Relaxed crystal structures

Cs2NaYF6 (Fm-3m), relaxed in r2SCAN:
{"group": "Fm-3m", "cell": {"a": 9.027}, "sites": [["Cs", "8c", 0.25, 0.25, 0.25], ["Na", "4a", 0, 0, 0], ["Y", "4b", 0.5, 0.5, 0.5], ["F", "24e", 0.2588, 0, 0]]}

Ar2NaSbF6 (Fm-3m), relaxed in r2SCAN:
{"group": "Fm-3m", "cell": {"a": 8.764}, "sites": [["Ar", "8c", 0.25, 0.25, 0.25], ["Na", "4a", 0, 0, 0], ["Sb", "4b", 0.5, 0.5, 0.5], ["F", "24e", 0.2832, 0, 0]]}

Ar2NaIF6 (Fm-3m), relaxed in r2SCAN:
{"group": "Fm-3m", "cell": {"a": 8.891}, "sites": [["Ar", "8c", 0.25, 0.25, 0.25], ["Na", "4a", 0, 0, 0], ["I", "4b", 0.5, 0.5, 0.5], ["F", "24e", 0.2749, 0, 0]]}

NaIn2AlF6 (Fm-3m), relaxed in r2SCAN:
{"group": "Fm-3m", "cell": {"a": 8.299}, "sites": [["In", "8c", 0.25, 0.25, 0.25], ["Na", "4a", 0, 0, 0], ["Al", "4b", 0.5, 0.5, 0.5], ["F", "24e", 0.2801, 0, 0]]}

NaScIn2F6 (Fm-3m), relaxed in r2SCAN:
{"group": "Fm-3m", "cell": {"a": 8.572}, "sites": [["In", "8c", 0.25, 0.25, 0.25], ["Na", "4a", 0, 0, 0], ["Sc", "4b", 0.5, 0.5, 0.5], ["F", "24e", 0.2645, 0, 0]]}

NaIn2GaF6 (Fm-3m), relaxed in r2SCAN:
{"group": "Fm-3m", "cell": {"a": 8.396}, "sites": [["In", "8c", 0.25, 0.25, 0.25], ["Na", "4a", 0, 0, 0], ["Ga", "4b", 0.5, 0.5, 0.5], ["F", "24e", 0.2731, 0, 0]]}

Cs2NaAlF6 (Fm-3m), relaxed in r2SCAN:
{"group": "Fm-3m", "cell": {"a": 8.598}, "sites": [["Cs", "8c", 0.25, 0.25, 0.25], ["Na", "4a", 0, 0, 0], ["Al", "4b", 0.5, 0.5, 0.5], ["F", "24e", 0.2864, 0, 0]]}
